AuGa5 (P-62m)

AuGa5 was modelled from AuZn5 (P-62m; itself a constructed crystal) by replacing Zn by Ga.

Method
r2SCAN: meta-GGA DFT (our DFT code), gave the structure
HSE06: hybrid DFT (our DFT code), relaxed for itself
PBEsol: plane-wave DFT (our DFT code), relaxed for itself
PET-OMat-S: machine-learned potential, relaxed for itself

Computing times, on virtual CPUs of a shared AMD EPYC server
Method | k-points | One run
r2SCAN (our DFT code) | 10×10×9 | 66 s on 1 CPU
PBEsol (our DFT code) | 10×10×9 | 42 s on 1 CPU
r2SCAN+SOC (our DFT code) | 10×10×9 | 1.9 min on 1 CPU
MS-B86bl (VASP) | 10×10×9 | not given
HSE06 (our DFT code) | 8×8×7 | 53 s on 6 CPUs
HISS+SOC (our DFT code) | 8×8×7 | 3.2 min on 16 CPUs
PET-OMat-S | n/a | under 1 s on 1 CPU
One run is the wall time to compute the 6-atom cell from scratch, at fixed geometry with those k-points, plus any analysis of its bands, orbitals and charges, which differs between methods.

A machine-learned potential finds that this structure, once disturbed, distorts and gains at least 55 meV per atom. HSE06 tends to make a metal's bands too wide and its moments too large, so a GGA is often nearer to measurement. The density of states is a broadened average over interpolated bands, and can be 20% or more from the value at the Fermi level itself.

Structure
The crystal is hexagonal (P-62m). Its primitive cell in POSCAR format:
AuGa5
1.0
-2.6276 4.5511 0
-2.6276 -4.5511 0
0 0 4.5002
Ga Au
5 1
Direct
0.3333 0.6667 0
0.6667 0.3333 0
0.3264 0 0.5
0.6736 0.6736 0.5
0 0.3264 0.5
0 0 0

Properties
Property | Method and value
Formation energy (eV/atom) | r2SCAN gives 0.108, HSE06 gives 0.032, PBEsol gives −0.010, PET-OMat-S gives −0.012
Volume per atom (Å³) | r2SCAN gives 17.94, HSE06 gives 18.21, PBEsol gives 17.63, PET-OMat-S gives 18.93
Density of states at E_F (states/eV per atom) | r2SCAN gives 0.33, HSE06 gives 0.32, PBEsol gives 0.34
Highest phonon at Γ (cm⁻¹) | r2SCAN gives 166, HSE06 gives 151, PET-OMat-S gives 142

It has no band gap in r2SCAN, and the states at the Fermi level are mainly Ga p and Ga s. It has none in HSE06 or HISS+SOC either.

Stability
At 0 K, r2SCAN finds it unstable, with imaginary vibration at the zone centre (down to 52i cm⁻¹), though HSE06 finds no imaginary vibration at the zone centre. In r2SCAN it is unstable against its elements.